Relaxed structures: amorphous SiO2/HfO2 with an oxide layer of 75% Tc and 25% Ti

Each slab has the added oxide between SiO2 below and HfO2 above. Learned potentials melted, quenched and relaxed it. DFT then relaxed only its middle, for up to 12 steps.

A slab (Hf24O121Si24Tc6Ti2), relaxed in r2SCAN:
177
Lattice="10.5 0 0 0 10.5 0 0 0 32" pbc="T T F"
O 6.931 1.698 5.455
O 6.355 4.455 5.685
O 7.755 9.486 5.68
O 8.863 3.273 5.804
O 6.727 7.056 5.955
O 9.401 7.14 6.043
Si 7.271 3.165 6.099
Si 6.895 0.259 6.257
O 0.881 2.665 6.293
Si 8.002 7.991 6.341
O 5.298 10.439 6.259
O 4.234 6.1 6.37
Si 5.842 5.8 6.5
O 1.516 6.285 6.508
O 3.029 1.208 6.877
Si 10.006 3.238 6.942
O 3.01 3.944 6.9
Si 10.464 6.344 7.049
Si 2.876 5.554 7.093
Si 2.219 2.569 7.211
O 10.113 4.796 7.388
Si 4.367 0.51 7.463
O 7.133 3.147 7.712
O 7.339 0.576 7.816
O 8.03 8.326 7.926
O 6.109 5.636 8.088
O 9.803 2.257 8.26
O 5.075 1.674 8.365
O 4.183 9.731 8.425
O 10.271 7.116 8.473
Si 6.678 1.872 8.583
O 2.779 5.827 8.693
O 1.797 2.549 8.791
Si 8.895 7.682 9.131
Si 0.39 2.266 9.502
Si 6.305 6.327 9.505
O 5.351 7.635 9.576
O 7.903 6.526 9.717
Si 4.962 9.187 9.816
Si 2.147 6.403 10.053
O 1.927 8.011 10.12
O 0.327 0.811 10.164
O 6.97 2.068 10.168
O 6.478 9.794 10.226
O 8.979 8.678 10.364
O 5.856 5.269 10.609
O 0.357 3.326 10.712
O 0.769 5.774 10.71
O 3.362 6.029 11.027
O 3.888 9.404 11.045
Si 7.829 9.514 11.162
Si 2.422 8.761 11.488
O 8.917 0.096 11.738
Si 0.047 0.365 11.695
Si 6.826 2.203 11.795
Si 0.721 4.521 11.767
O 1.228 9.77 11.98
Si 5.792 4.942 12.159
O 5.768 3.342 12.252
O 8.243 2.637 12.388
O 6.3 0.849 12.508
O 7.197 8.937 12.571
O 2.046 4.783 12.689
Si 3.107 6.069 12.651
O 2.636 7.675 12.707
O 0.169 1.56 12.79
O 7.208 5.585 12.762
O 10.137 4.205 12.956
O 4.645 5.607 13.069
Si 9.588 2.691 13.271
Si 6.663 10.156 13.55
O 9.381 6.967 14
Tc 7.896 6.264 14.293
O 5.256 9.684 14.274
O 2.859 6.165 14.612
O 7.697 0.086 14.696
O 9.279 2.423 14.839
O 6.844 7.37 14.981
O 2.691 3.584 15.348
O 8.017 4.922 15.358
O 6.653 2.455 15.591
Ti 8.105 1.487 15.866
Tc 3.252 5.056 15.857
Tc 4.71 9.526 16.025
O 4.969 4.927 16.104
O 3.512 0.154 16.329
O 4.102 7.976 16.322
O 0.94 2.069 16.684
O 9.155 7.863 16.758
O 0.942 9.253 16.769
O 9.114 0.066 17.039
Hf 6.738 3.957 16.986
O 6.017 9.851 17.039
O 2.416 5.586 17.311
Tc 9.953 9.113 17.53
O 7.941 2.495 17.771
O 7.598 5.566 17.831
O 3.149 2.833 18.148
Tc 1.429 2.171 18.284
O 5.698 3.689 18.63
O 1.136 0.61 18.925
O 0.643 7.89 18.864
O 0.441 3.342 18.99
Hf 2.342 6.822 19.032
O 3.887 7.884 19.204
O 9.123 9.132 19.291
Hf 7.408 5.977 19.66
Hf 7.428 2.391 19.762
O 6.499 7.822 19.834
O 6.691 0.411 19.949
Hf 4.011 3.439 19.895
O 2.838 5.146 20.193
Ti 7.444 9.317 20.347
O 9.046 1.587 20.474
O 2.584 2.22 20.575
O 8.104 4.272 20.594
O 5.547 5.45 20.595
O 9.106 6.62 20.604
O 5.531 2.433 20.815
Hf 10.456 8.268 20.833
O 1.899 7.368 20.96
Hf 4.539 8.289 21.057
O 3.667 10.008 21.4
O 0.652 9.995 21.564
O 8.721 9.234 21.718
O 6.105 9.312 21.821
O 0.528 4.495 21.936
Hf 2.16 0.887 21.964
Hf 9.339 0.655 22.145
Hf 5.55 0.772 22.061
Hf 9.314 5.308 22.138
Hf 2.089 5.712 22.119
Tc 5.664 5.264 22.385
O 4.037 4.519 22.492
O 6.973 6.586 22.546
O 6.792 4.045 22.637
O 0.174 6.922 22.641
O 4.027 6.996 22.555
O 7.389 1.41 22.661
O 0.418 1.759 22.724
O 3.872 1.664 22.782
O 2.078 0.461 24.314
O 5.58 0.461 24.313
O 9.076 0.455 24.311
O 2.072 5.71 24.311
O 5.579 5.712 24.308
O 9.081 5.705 24.309
O 2.079 2.986 24.502
O 5.578 2.987 24.499
O 9.078 2.981 24.505
O 2.078 8.236 24.503
O 5.577 8.238 24.5
O 9.079 8.232 24.502
Hf 0.328 1.867 24.794
Hf 3.828 1.87 24.794
Hf 7.327 1.868 24.795
Hf 0.327 7.116 24.795
Hf 3.826 7.121 24.792
Hf 7.327 7.119 24.79
Hf 2.077 4.453 25.893
Hf 5.578 4.455 25.89
Hf 9.078 4.453 25.894
Hf 2.078 9.703 25.895
Hf 5.579 9.704 25.893
Hf 9.078 9.701 25.893
O 0.326 0.493 26.265
O 3.828 0.495 26.265
O 7.328 0.495 26.269
O 0.329 3.302 26.32
O 3.828 3.304 26.32
O 7.325 3.305 26.32
O 0.325 5.743 26.27
O 3.826 5.745 26.261
O 7.327 5.746 26.261
O 0.328 8.552 26.321
O 3.829 8.553 26.321
O 7.327 8.553 26.317

A slab (Hf24O121Si24Tc6Ti2), relaxed in r2SCAN:
177
Lattice="10.5 0 0 0 10.5 0 0 0 32" pbc="T T F"
O 0.493 5.216 5.366
O 2.573 7.153 5.554
O 10.473 7.84 5.809
O 10.097 2.412 5.97
Si 1.056 6.641 5.992
O 5.292 7.533 6.074
O 3.752 9.564 6.106
O 7.954 8.522 6.219
Si 0.107 3.94 6.358
O 7.368 5.939 6.434
Si 3.743 7.962 6.406
O 5.491 1.182 6.572
Si 6.806 7.455 6.689
O 10.063 10.273 6.696
O 2.925 1.389 6.845
Si 9.496 8.738 6.761
Si 4.159 0.345 6.998
O 8.011 1.134 7.106
Si 9.605 1.288 7.078
O 1.523 3.655 7.062
O 6.892 3.44 7.226
O 9.396 4.462 7.296
Si 6.64 1.864 7.503
Si 7.82 4.749 7.459
O 1.114 6.364 7.584
Si 2.595 2.684 7.736
O 3.295 7.754 7.971
O 3.906 3.559 8.055
O 6.683 7.696 8.301
O 9.544 8.254 8.322
O 5.128 5.672 8.523
O 4.412 10.347 8.535
O 10.08 1.79 8.572
Si 2.109 6.927 8.716
O 7.615 5.301 8.978
O 6.284 1.548 9.069
O 2.072 2.208 9.172
Si 4.027 4.717 9.176
Si 6.416 6.373 9.186
O 2.723 5.626 9.482
Si 0.735 1.383 9.644
Si 10.437 8.768 9.642
O 0.648 10.256 9.601
Si 5.26 0.485 9.757
O 1.238 7.79 9.757
O 4.597 4.048 10.515
O 6.137 6.69 10.716
O 5.98 9.842 10.651
O 4.258 1.231 10.802
O 9.471 8.671 10.926
O 0.613 1.912 11.181
O 2.459 3.777 11.984
Si 4.048 4.133 12.024
Si 5.772 6.575 12.28
Si 6.147 9.586 12.258
Si 4.244 1.36 12.413
Si 1.525 2.508 12.385
O 4.449 5.625 12.523
Si 9.172 9.008 12.509
O 7.714 9.767 12.601
O 5.583 8.13 12.722
O 2.608 1.236 12.844
O 4.694 2.867 12.846
O 5.196 0.208 13.018
O 7.01 5.873 13.019
O 10.394 9.848 13.105
O 8.987 7.623 13.32
O 0.646 2.909 13.642
Ti 1.569 10.106 13.935
Si 8.211 6.386 13.995
O 2.555 8.554 13.956
O 9.275 5.178 14.136
O 1.591 5.537 14.634
Ti 0.257 4.351 14.751
O 9.445 1.405 15.042
O 4.566 6.342 15.224
Hf 2.718 7.052 15.184
O 7.484 6.75 15.397
O 1.415 0.089 15.487
O 2.381 3.349 16.132
O 8.207 9.735 16.145
O 0.885 7.7 16.292
Tc 8.714 0.818 16.424
O 4.275 9.483 16.432
O 10.233 4.049 16.473
Hf 6.008 6.082 16.508
O 4.533 1.815 16.686
O 7.388 1.805 16.724
O 7.288 4.739 17.244
Tc 3.584 3.058 17.269
O 2.956 7.11 17.263
O 4.562 4.486 17.394
Hf 9.085 4.7 17.887
O 5.747 7.556 17.888
Tc 4.973 9.172 17.925
O 9.78 0.914 17.956
Tc 1.238 7.278 17.972
O 10.11 6.488 18.105
O 6.192 10.277 18.177
O 2.829 2.539 18.806
O 1.278 8.761 18.91
O 1.86 6.06 19.141
O 9.201 3.206 19.173
O 3.828 9.422 19.22
Si 9.48 1.64 19.397
O 8.036 5.94 19.544
O 9.271 8.813 20.042
O 8.293 0.896 20.192
O 0.325 1.435 20.36
O 6.035 4.508 20.616
Hf 2.271 2.574 20.8
O 0.873 4.114 20.812
O 3.463 4.234 20.805
O 3.439 7.416 20.823
Hf 2.353 9.102 20.798
O 5.55 0.805 20.932
O 6.253 7.323 20.876
Tc 7.159 5.775 20.999
O 2.681 0.581 21.116
O 0.776 7.542 21.147
Hf 2.197 5.777 21.224
Tc 9.731 8.414 21.588
Hf 7.261 0.843 21.901
O 8.386 4.806 21.872
O 8.675 7.189 22.095
Hf 10.388 0.891 22.333
O 8.927 2.211 22.445
Hf 4.822 4.07 22.392
Hf 10.165 4.058 22.421
Hf 4.818 7.563 22.389
O 0.806 9.524 22.366
O 8.885 9.893 22.378
Hf 4.377 0.575 22.451
O 3.589 2.475 22.503
O 3.565 9.191 22.52
O 3.719 5.844 22.714
O 1.038 2.459 22.819
O 0.937 5.619 22.846
O 6.242 5.861 22.845
O 6.178 9.658 22.837
O 6.206 2.41 22.858
O 5.026 0.669 24.496
O 10.276 0.667 24.491
O 5.026 4.173 24.498
O 10.277 4.168 24.488
O 5.025 7.669 24.498
O 10.275 7.667 24.488
O 2.306 0.666 24.695
O 7.555 0.666 24.682
O 2.307 4.165 24.692
O 7.556 4.166 24.683
O 2.306 7.668 24.693
O 7.552 7.664 24.69
Hf 1.193 2.416 24.977
Hf 6.441 2.415 24.973
Hf 1.193 5.916 24.974
Hf 6.438 5.913 24.981
Hf 1.192 9.415 24.977
Hf 6.441 9.416 24.976
Hf 3.78 0.666 26.083
Hf 9.027 0.664 26.074
Hf 3.778 4.166 26.084
Hf 9.029 4.163 26.073
Hf 3.778 7.666 26.085
Hf 9.029 7.662 26.075
O 5.076 2.419 26.45
O 10.324 2.418 26.448
O 10.325 5.913 26.445
O 10.325 9.412 26.448
O 2.633 2.416 26.509
O 7.882 2.413 26.497
O 2.632 5.917 26.504
O 5.075 5.917 26.46
O 7.883 5.912 26.503
O 2.634 9.416 26.508
O 5.077 9.418 26.454
O 7.884 9.417 26.497

A slab (Hf24O121Si24Tc6Ti2), relaxed in r2SCAN:
177
Lattice="10.5 0 0 0 10.5 0 0 0 31" pbc="T T F"
O 1.396 0.926 5.019
O 4.021 1.155 5.061
O 2.792 8.955 5.066
O 6.609 2.054 5.215
O 0.823 3.657 5.325
Si 2.76 0.124 5.479
O 9.337 1.757 5.467
O 4.261 6.503 5.516
O 4.731 3.863 5.589
Si 0.438 2.083 5.709
Si 5.057 2.26 5.747
O 1.676 6.366 5.914
Si 2.963 7.455 5.897
O 9.622 5.495 6.126
Si 7.914 2.068 6.22
Si 0.707 5.04 6.263
Si 5.08 5.308 6.314
O 6.716 5.609 6.327
O 8.079 3.522 6.924
Si 8.201 5.135 6.896
O 2.84 0.066 7.099
O 0.707 1.94 7.291
O 7.493 1.018 7.41
O 5.08 1.998 7.36
O 3.342 8.028 7.374
O 5.368 9.921 7.673
O 1.086 4.467 7.775
O 4.499 5.243 7.844
Si 3.788 9.513 7.867
Si 6.01 0.874 8.089
O 8.447 5.785 8.353
Si 0.792 3.009 8.494
O 9.315 8.224 9.126
O 9.863 3.027 9.284
Si 4.243 5.435 9.416
O 9.578 0.387 9.534
O 1.86 2.36 9.523
O 3.57 9.505 9.452
Si 8.914 6.705 9.595
O 6.018 1.105 9.697
O 4.295 6.992 9.782
O 2.815 4.904 10.038
O 5.433 4.637 10.178
Si 9.632 9.412 10.201
Si 9.476 1.823 10.311
O 10.213 6.271 10.501
Si 4.158 8.41 10.492
O 7.662 6.678 10.627
O 5.656 8.773 10.936
O 8.052 2.088 10.985
O 0.543 9.194 10.98
Si 1.716 1.874 11.077
Si 6.537 1.539 11.193
O 8.408 9.351 11.25
O 2.415 0.474 11.4
O 0.132 1.799 11.455
Si 2.587 4.56 11.626
O 3.042 8.418 11.669
Si 5.423 4.34 11.783
Si 6.916 9.184 11.848
O 5.69 2.736 11.889
O 2.445 2.99 11.948
Si 1.868 9.53 11.881
Si 10.446 6.149 12.118
O 6.535 0.247 12.195
O 1.259 5.227 12.247
Si 7.565 6.402 12.232
O 3.996 4.925 12.325
O 6.504 5.249 12.546
O 8.98 5.744 12.704
O 7.142 7.88 12.858
O 0.249 7.408 13.104
O 1.636 9.606 13.491
Ti 0.621 8.488 14.49
O 4.88 4.123 14.569
O 6.81 10.002 14.737
O 9.637 9.698 14.94
O 8.158 5.039 15.736
O 2.671 5.358 15.824
Tc 8.061 9.588 15.752
O 2.193 0.551 15.948
O 8.39 2.327 15.861
Tc 4.082 4.357 16.02
O 1.223 7.736 15.962
O 5.32 7.734 15.969
O 7.912 7.958 16.138
O 0.15 3.826 16.166
Tc 8.983 3.778 16.492
O 3.763 2.829 16.632
O 5.202 5.237 17.082
O 7.841 0.03 17.211
Tc 1.63 0.487 17.512
O 10.396 0.601 17.492
Hf 1.475 6.345 17.61
Tc 5.252 7.265 17.559
O 9.98 6.097 17.661
O 3.579 7.003 17.912
O 2.148 9.502 18.228
O 8.686 3.782 18.272
O 6.807 6.631 18.297
O 2.27 1.79 18.443
O 2.144 4.646 18.374
O 9.144 8.624 18.445
O 5.39 8.777 18.48
Ti 8.7 6.945 18.552
O 5.809 3.051 18.714
Hf 8.942 0.001 19.051
O 1.288 7.206 19.444
Hf 1.773 3.399 19.828
O 8.08 1.667 19.864
O 0.127 2.208 19.879
O 4.631 5.257 19.963
O 0.192 10.236 20.131
O 3.817 0.031 20.245
Tc 5.474 3.694 20.196
O 7.278 9.894 20.247
Hf 9.087 3.483 20.307
O 0.255 4.651 20.285
O 3.754 2.986 20.44
O 8.814 6.719 20.407
Hf 1.81 8.94 20.406
O 7.189 4.453 20.464
Hf 5.371 9.214 20.544
O 3.609 8.021 20.898
O 5.791 2.362 21.458
O 5.962 7.482 21.463
Hf 0.308 6.238 21.562
Hf 7.485 0.93 21.722
Hf 0.253 1.094 21.739
Hf 4.004 6.291 21.749
Hf 3.664 1.283 21.75
O 1.89 2.351 21.757
Hf 7.358 6.082 21.753
O 0.788 8.072 21.795
O 9.07 2.387 22.025
O 2.211 5.4 22.009
O 2.079 10.371 22.179
O 5.58 10.408 22.219
O 5.574 5.033 22.274
O 9.126 5.151 22.278
O 9.087 10.339 22.273
O 0.35 1.034 23.873
O 3.86 1.034 23.875
O 7.349 1.034 23.876
O 0.354 6.285 23.873
O 3.858 6.283 23.874
O 7.352 6.285 23.874
O 0.354 3.754 24.062
O 3.856 3.753 24.064
O 7.358 3.754 24.066
O 0.35 9.005 24.076
O 3.853 9.005 24.073
O 7.348 9.003 24.075
Hf 2.106 4.868 24.351
Hf 5.606 4.871 24.351
Hf 9.105 4.869 24.352
Hf 2.102 10.116 24.357
Hf 5.601 10.121 24.362
Hf 9.098 10.117 24.359
Hf 0.352 2.281 25.456
Hf 3.854 2.282 25.458
Hf 7.354 2.283 25.46
Hf 0.35 7.528 25.462
Hf 3.852 7.529 25.462
Hf 7.348 7.528 25.463
O 2.102 0.982 25.829
O 5.602 0.986 25.838
O 9.099 0.983 25.832
O 2.102 6.229 25.829
O 5.603 6.231 25.833
O 9.102 6.231 25.831
O 2.103 3.424 25.875
O 5.604 3.429 25.877
O 9.107 3.427 25.882
O 2.102 8.672 25.885
O 5.599 8.675 25.891
O 9.098 8.673 25.887

A slab (Hf24O121Si24Tc6Ti2), relaxed in r2SCAN:
177
Lattice="10.5 0 0 0 10.5 0 0 0 32" pbc="T T F"
O 1.267 0.123 5.457
O 2.345 2.781 5.629
O 0.49 7.967 5.562
O 6.557 0.323 5.652
O 9.202 10.196 5.698
O 3.813 0.568 5.769
O 9.549 5.747 5.95
Si 0.176 9.542 6.029
Si 2.338 1.19 6.087
O 1.743 5.409 6.114
O 5.148 8.707 6.058
O 7.135 4.186 6.275
O 4.388 4.452 6.342
Si 0.481 6.482 6.347
Si 5.132 10.328 6.314
O 7.004 6.656 6.371
Si 2.765 4.144 6.484
Si 7.849 10.387 6.582
Si 8.097 5.47 6.651
Si 6.256 7.944 6.989
Si 5.749 4.013 7.166
O 7.51 8.94 7.253
O 0.181 9.492 7.644
O 1.971 1.234 7.67
O 5.652 2.505 7.72
O 7.8 0.941 7.844
O 5.297 0.058 7.94
O 0.517 6.892 7.921
O 2.685 3.723 8.055
O 8.501 5.274 8.226
O 5.387 7.601 8.32
Si 6.307 1.23 8.491
O 5.978 4.854 8.556
Si 0.326 8.301 8.712
Si 2.272 2.344 8.8
Si 7.38 5.124 9.367
O 9.533 8.216 9.708
O 1.622 8.522 9.681
O 3.372 1.76 9.829
O 1.088 2.876 9.81
Si 5.596 7.292 9.872
O 6.318 1.368 10.089
O 6.979 6.47 10.158
O 8.121 4.138 10.415
O 4.342 6.467 10.475
O 5.882 8.707 10.592
O 2.465 4.782 11.235
Si 1.716 8.985 11.243
O 1.908 0.083 11.276
Si 2.985 1.274 11.348
Si 1.368 3.549 11.287
Si 9.479 7.817 11.298
O 9.558 6.21 11.434
Si 6.002 1.184 11.677
Si 9.015 4.716 11.675
Si 3.893 5.442 11.656
O 10.396 3.878 11.897
O 5.186 4.471 11.931
O 0.325 8.495 11.946
O 4.423 0.948 11.993
O 8.126 8.279 12.047
O 3.04 8.466 11.999
Si 6.624 8.868 12.033
O 2.191 2.442 12.15
O 6.792 10.436 12.294
O 6.587 2.425 12.508
O 7.865 4.671 12.841
Si 6.393 3.961 12.895
O 3.739 6.25 13.055
O 5.562 8.176 13.056
Si 3.968 7.851 13.169
O 5.926 4.114 14.47
O 3.467 8.38 14.613
O 1.437 6.679 15.143
O 8.239 4.702 16.022
Tc 2.579 7.534 16.019
Tc 6.768 3.924 16.101
O 7.073 2.313 16.348
O 9.469 7.215 16.488
O 8.911 0.113 16.672
O 3.469 6.362 16.809
O 4.189 8.994 17.038
O 2.125 1.653 17.093
O 1.667 8.503 17.105
O 6.943 8.63 17.111
O 5.837 4.589 17.391
O 4.715 1.711 17.757
O 10.479 5.234 18.031
Tc 9.543 6.621 18.048
Tc 5.557 8.723 18.059
Tc 9.379 0.626 18.197
O 9.404 2.311 18.211
Tc 3.168 1.647 18.402
O 0.472 10.486 18.532
O 7.923 6.296 18.635
O 5.357 7.19 18.914
O 10.367 7.832 19.041
O 5.691 10.001 19.132
O 2.938 0.1 19.323
O 2.919 3.114 19.298
Ti 1.539 8.884 19.285
O 8.324 10.47 19.419
Hf 6.156 5.329 19.544
O 2.585 7.511 19.511
O 7.297 3.811 19.788
O 4.479 5.169 20.841
O 1.427 9.296 21.046
O 9.568 1.734 21.201
O 6.882 6.005 21.229
O 4.318 1.789 21.252
O 1.875 5.226 21.327
O 7.091 1.681 21.411
O 1.823 1.819 21.374
Hf 8.374 3.352 21.431
O 9.344 5.468 21.381
Hf 3.167 6.898 21.416
O 9.432 8.62 21.409
O 4.048 8.795 21.409
O 7.013 8.773 21.418
Hf 3.135 0.132 21.641
Hf 3.069 3.487 21.565
Hf 8.29 10.466 21.624
Ti 8.429 7.109 21.923
Hf 0.426 1.793 22.797
Hf 5.696 1.804 22.804
Hf 0.408 5.298 22.777
Hf 5.774 5.311 22.825
Hf 0.411 8.819 22.84
Hf 5.63 8.79 22.814
O 9.87 3.547 22.944
O 4.578 6.91 22.927
O 9.795 0.041 23.049
O 4.574 3.636 22.962
O 1.858 7.193 23.019
O 4.584 0.086 23.087
O 7.146 3.657 23.113
O 1.862 0.003 23.27
O 7.079 0.028 23.306
O 1.874 3.554 23.268
O 9.808 7.047 23.254
O 7.146 7.054 23.358
O 0.731 1.815 24.929
O 5.977 1.821 24.934
O 0.722 5.319 24.933
O 5.974 5.315 24.919
O 0.724 8.81 24.934
O 5.977 8.811 24.927
O 3.255 1.813 25.128
O 8.504 1.817 25.122
O 3.248 5.315 25.121
O 8.502 5.318 25.131
O 3.252 8.813 25.122
O 8.503 8.819 25.135
Hf 2.14 0.064 25.414
Hf 7.391 0.068 25.418
Hf 2.139 3.564 25.412
Hf 7.387 3.568 25.413
Hf 2.134 7.064 25.416
Hf 7.39 7.066 25.413
Hf 4.723 1.815 26.517
Hf 9.974 1.817 26.511
Hf 4.725 5.314 26.504
Hf 9.973 5.316 26.52
Hf 4.723 8.812 26.51
Hf 9.975 8.816 26.521
O 0.768 0.066 26.884
O 3.577 0.062 26.941
O 6.016 0.064 26.885
O 8.828 0.073 26.946
O 0.767 3.568 26.884
O 3.576 3.566 26.938
O 6.017 3.571 26.885
O 8.826 3.565 26.941
O 0.767 7.067 26.894
O 3.576 7.064 26.937
O 6.016 7.061 26.88
O 8.825 7.067 26.947

A slab (Hf24O121Si24Tc6Ti2), relaxed in r2SCAN:
177
Lattice="10.5 0 0 0 10.5 0 0 0 32" pbc="T T F"
O 7.506 3.908 5.384
O 5.923 6.235 5.574
O 10.264 2.8 5.662
Si 6.281 4.722 6.145
Si 8.931 3.667 6.17
O 4.933 3.802 6.217
O 3.517 6.931 6.203
O 5.306 8.948 6.216
O 1.143 0.468 6.292
O 2.437 2.69 6.298
Si 5.055 7.336 6.44
O 4.754 1.205 6.51
O 9.44 5.187 6.48
Si 0.943 2.064 6.577
O 1.452 8.335 6.698
Si 3.985 2.627 6.847
O 1.377 5.684 7.023
Si 2.263 7.018 7.206
Si 4.836 10.209 7.174
Si 1.723 9.815 7.277
O 8.547 2.899 7.553
O 6.855 5.044 7.635
O 3.308 9.922 7.602
Si 10.419 5.594 7.702
O 5.298 7.05 8.027
O 0.447 2.175 8.147
O 3.798 2.827 8.451
O 10.167 6.987 8.478
O 5.816 10.239 8.48
Si 6.586 6.3 8.619
Si 9.658 3 8.732
O 7.691 7.498 8.684
O 1.031 9.946 8.698
O 2.628 7.058 8.787
O 10.247 4.505 8.884
Si 9.076 7.618 9.468
O 9.444 9.161 9.823
Si 5.951 0.295 9.999
O 5.716 1.897 9.986
Si 4.283 2.65 9.952
Si 0.527 9.376 10.11
O 9.124 2.545 10.191
O 6.273 6.014 10.209
Si 2.365 7.118 10.35
O 0.965 7.874 10.516
O 4.453 4.115 10.558
O 3.066 1.929 10.732
O 7.334 10.356 10.696
O 9.003 6.749 10.809
O 3.481 8.081 10.921
O 4.759 10.276 10.945
O 2.41 5.698 11.093
O 0.961 10.228 11.444
O 0.7 2.544 11.727
Si 3.622 4.827 11.735
Si 9.596 2.429 11.761
Si 6.013 6.496 11.753
Si 4.44 8.978 11.815
O 5.783 8.102 11.927
Si 2.257 2.312 12.081
Si 8.047 10.192 12.146
O 9.052 0.974 12.3
O 4.733 5.765 12.433
Si 8.72 7.082 12.358
O 8.712 8.728 12.493
O 9.071 3.636 12.746
O 2.936 3.692 12.662
O 7.321 6.319 12.681
O 1.508 8.121 12.912
O 2.36 1.122 13.137
Tc 1.77 9.772 13.123
O 3.661 9.428 13.176
O 9.774 6.253 13.254
O 6.856 10.33 13.269
O 5.555 2.34 13.522
Si 9.638 4.732 13.839
O 0.705 4.224 14.073
Tc 6.246 1.108 14.444
O 0.821 10.04 14.448
O 7.609 1.645 15.282
O 8.974 4.825 15.293
O 2.946 5.549 15.375
O 5.133 0.397 15.477
Tc 1.86 4.271 15.473
O 2.676 2.828 15.672
O 2.619 8.703 16.03
O 5.556 3.092 16.364
O 7.929 8.791 16.425
O 0.802 4.505 16.792
Ti 9.054 5.182 17.157
O 9.871 6.895 17.299
O 8.169 3.391 17.388
O 4.704 7.654 17.438
Tc 3.11 8.148 17.532
O 7.614 6.325 17.644
Tc 6.533 2.869 17.716
Tc 8.224 8.084 17.899
O 2.079 6.825 18.091
O 6.471 1.268 18.229
O 9.593 9.022 18.575
O 2.894 9.403 18.718
O 5.947 3.96 18.929
O 9.793 4.835 18.865
O 6.926 8.634 18.94
Hf 0.255 6.68 19.165
O 9.092 7.324 20.237
O 1.131 8.051 20.494
O 8.045 2.685 20.566
O 1.003 5.479 20.629
O 4.499 8.092 20.613
O 1.035 0.055 20.727
O 4.532 0.102 20.661
O 8.069 10.244 20.749
O 4.337 2.831 20.769
O 1.233 2.994 20.762
O 7.948 5.126 20.831
O 4.435 5.234 20.818
Hf 6.148 9.363 20.823
Hf 9.724 3.984 20.883
Hf 2.834 9.318 20.938
Hf 9.894 9.288 20.944
Hf 6.227 3.999 21.045
Ti 2.857 3.878 21.296
O 6.539 7.79 22.011
Hf 8.058 1.35 22.125
Hf 8.197 6.611 22.137
Hf 4.587 6.684 22.128
Hf 4.536 1.414 22.227
Hf 1.042 1.47 22.201
Hf 1.097 6.718 22.248
O 9.785 2.537 22.35
O 6.301 2.525 22.422
O 2.799 7.843 22.409
O 9.866 7.907 22.484
O 6.251 0.009 22.595
O 2.818 0.063 22.615
O 9.811 0.063 22.629
O 2.725 5.273 22.648
O 9.851 5.26 22.587
O 2.801 2.614 22.66
O 6.254 5.331 22.665
O 1.052 1.187 24.317
O 4.553 1.191 24.317
O 8.053 1.186 24.318
O 1.051 6.434 24.301
O 4.548 6.438 24.3
O 8.055 6.435 24.304
O 1.052 3.905 24.501
O 4.554 3.91 24.504
O 8.056 3.905 24.499
O 1.051 9.16 24.508
O 4.553 9.163 24.511
O 8.051 9.159 24.508
Hf 2.802 5.021 24.782
Hf 6.306 5.021 24.78
Hf 9.804 5.022 24.783
Hf 2.802 10.274 24.799
Hf 6.303 10.275 24.801
Hf 9.802 10.274 24.799
Hf 1.053 2.437 25.899
Hf 4.554 2.439 25.898
Hf 8.055 2.439 25.898
Hf 1.051 7.68 25.89
Hf 4.551 7.681 25.89
Hf 8.052 7.683 25.891
O 2.803 1.139 26.274
O 6.303 1.142 26.276
O 9.806 1.14 26.275
O 2.801 3.582 26.315
O 6.306 3.584 26.314
O 9.802 3.584 26.317
O 2.8 6.384 26.258
O 6.3 6.387 26.254
O 9.805 6.385 26.259
O 2.8 8.825 26.319
O 6.303 8.827 26.323
O 9.8 8.827 26.321
